Relaxed surfaces of RuRh2S4 (C2/m)

Miller indices refer to the conventional cell with roughly a = 10.3 Å, b = 10.8 Å, c = 6.2 Å, beta = 107.5°. A slab's termination, or an adsorbate's site, needn't be the most stable one. Unless it was free, the lattice is the bulk crystal's, which may come from another functional.

A (100) slab (18 Rh, 9 Ru and 36 S atoms), relaxed in r2SCAN+rVV10:
63
Lattice="6.1768 0 0 0 10.8418 0 0 0 27.3283" pbc="T T F"
S 5.651 5.421 7.056
S 5.644 2.241 7.236
S 5.644 8.601 7.236
Rh 1.61 1.65 7.506
S 2.542 3.735 7.462
S 2.542 7.106 7.462
Rh 1.61 9.191 7.506
Rh 5.431 0 7.736
S 3.113 0 7.788
Ru 4.708 3.981 8.597
Ru 4.708 6.861 8.597
Ru 1.163 5.421 8.675
S 0.002 0 9.772
S 3.404 5.421 9.877
S 0.394 3.709 10.029
S 0.394 7.133 10.029
Rh 3.921 0 10.108
Rh 1.477 1.645 10.118
S 3.643 2.33 10.147
S 3.643 8.512 10.147
Rh 1.477 9.196 10.118
Rh 3.821 5.421 12.129
S 4.129 3.154 12.196
S 4.129 7.688 12.196
Rh 0.097 3.849 12.31
Rh 0.097 6.992 12.31
S 1.092 1.718 12.442
S 1.092 9.124 12.442
S 4.11 0 12.466
S 1.634 5.421 12.882
Ru 0 0 13.664
Ru 3.088 1.778 13.664
Ru 3.088 9.064 13.664
S 4.543 5.421 14.446
S 2.067 0 14.862
S 5.084 1.718 14.887
S 5.084 9.124 14.887
Rh 6.08 3.849 15.018
Rh 6.08 6.992 15.018
S 2.048 3.154 15.132
S 2.048 7.688 15.132
Rh 2.356 5.421 15.199
Rh 2.256 0 17.22
Rh 4.7 1.645 17.21
S 2.534 2.33 17.181
S 2.534 8.512 17.181
Rh 4.7 9.196 17.21
S 5.783 3.709 17.299
S 5.783 7.133 17.299
S 2.773 5.421 17.451
S 6.175 0 17.557
Ru 1.469 3.981 18.732
Ru 5.014 5.421 18.653
Ru 1.469 6.861 18.732
S 3.064 0 19.54
Rh 0.746 0 19.592
Rh 4.567 1.65 19.822
Rh 4.567 9.191 19.822
S 3.635 3.735 19.866
S 3.635 7.106 19.866
S 0.533 2.241 20.092
S 0.533 8.601 20.092
S 0.526 5.421 20.272

A (001) slab (12 Rh, 6 Ru and 24 S atoms), relaxed in r2SCAN+rVV10 with the first 18 atoms held:
42
Lattice="7.5071 0 0 -0.3218 7.5002 0 0 0 25.2289" pbc="T T F"
S 0.359 0.375 10.879
S 5.799 2.76 10.928
S 2.509 5.912 10.928
Rh 4.112 4.292 11.171
Ru 5.592 0.565 11.5
Ru 0.325 5.611 11.5
Rh 1.805 1.884 11.828
S 3.408 0.265 12.071
S 0.118 3.416 12.071
S 5.558 5.801 12.12
S 3.234 3.376 13.108
S 6.053 0.938 13.766
S 0.677 6.088 13.766
Rh 2.531 0.317 14.17
Rh 0.208 2.542 14.17
Ru 5.917 6.176 14.449
Rh 4.441 2.31 14.728
Rh 2.118 4.536 14.728
S 3.887 4.057 7.452
S 7.398 2.209 8.054
S 1.89 7.486 8.054
Rh 3.655 1.811 8.317
Rh 1.652 3.73 8.317
Ru 0.062 0.064 8.725
Rh 5.683 3.539 8.828
Rh 3.292 5.83 8.828
S 5.118 0.122 9.141
S -0.098 5.118 9.141
S 2.687 2.804 9.999
S 6.136 3.908 15.111
S 3.641 6.297 15.111
S 1.478 1.542 15.746
S 6.3 6.576 16.828
S 4.562 1.456 16.859
S 1.259 4.62 16.859
Rh 2.831 2.955 17.028
Ru 6.553 4.289 17.263
Ru 4.004 6.73 17.263
Rh 0.595 0.621 17.503
S 4.301 4.49 17.816
S 6.432 2.135 17.924
S 1.858 6.518 17.924

A (13-1) slab (24 Rh, 12 Ru and 48 S atoms), relaxed in r2SCAN+rVV10:
84
Lattice="10.3897 0 0 -2.4361 10.374 0 0 0 26.0315" pbc="T T F"
S 5.117 2.424 7.225
S 5.075 5.863 7.671
S 1.745 8.975 7.676
S 6.288 9.202 7.71
S 9.476 2.155 7.965
S -0.365 5.433 7.963
Rh 4.014 9.465 8.033
Rh 3.038 6.815 8.172
Rh 7.305 2.785 8.271
Ru 6.907 7.043 8.419
Ru 0.806 3.589 8.46
S 7.987 4.99 8.677
Rh 0.422 7.437 8.707
Ru 10.348 0.172 8.803
Rh 4.318 0.94 8.939
Rh 4.789 3.858 8.868
S 1.943 1.489 9.015
S -1.669 8.351 9.085
S 6.551 0.94 9.194
S 2.706 4.768 9.24
S 3.88 8.07 9.701
S 5.975 7.418 10.338
S 0.061 3.644 10.578
S 9.424 0.261 10.769
Rh 8.135 3.955 10.775
S 1.005 7.075 10.833
S 5.747 4.071 10.932
S 4.098 0.009 11.032
Rh 7.374 1.249 11.204
Ru 0.901 1.521 11.208
Rh -1.133 7.857 11.319
Ru 1.771 4.979 11.417
Ru 2.784 8.46 11.538
Rh 4.844 2.089 11.57
S -0.41 9.97 11.766
S 8.242 5.924 11.988
Rh 6.7 8.775 12.02
Rh 5.85 6.007 12.148
S 2.675 2.873 12.164
S 3.571 6.344 12.302
S 4.545 9.721 12.447
S 8.114 2.674 12.762
S -0.16 2.035 13.27
S 0.972 5.361 13.585
S 1.946 8.738 13.73
S 5.278 1.835 13.867
Rh -0.333 9.076 13.884
Rh -1.182 6.307 14.011
S 7.666 9.159 14.043
S 5.927 5.113 14.266
Rh 3.109 2.62 14.462
Ru 2.733 6.623 14.493
Ru 3.746 10.104 14.615
Rh 6.65 7.226 14.713
Ru 7.053 3.188 14.823
Rh 0.58 3.459 14.828
S 3.856 4.7 14.999
S 2.207 0.638 15.1
S 4.513 8.007 15.199
Rh 10.209 0.753 15.257
S 8.919 4.448 15.262
S 7.893 1.065 15.454
S -0.457 7.665 15.693
S 1.637 7.013 16.331
S 1.403 3.768 16.838
S 2.811 10.314 16.792
S 7.186 6.732 16.947
S 6.01 3.22 17.016
Rh 3.636 3.769 17.092
Rh 3.164 0.85 17.163
Ru 7.995 4.537 17.228
Rh 5.095 7.646 17.324
S 7.92 10.093 17.354
Ru 7.147 1.12 17.571
Ru -1.389 8.04 17.612
Rh 0.649 1.924 17.761
Rh 2.48 8.268 17.859
Rh 1.503 5.618 17.999
S 8.868 2.554 18.067
S 5.882 9.649 18.068
S -0.77 5.88 18.322
S 3.773 6.108 18.356
S 0.443 9.22 18.361
S 2.837 2.285 18.807
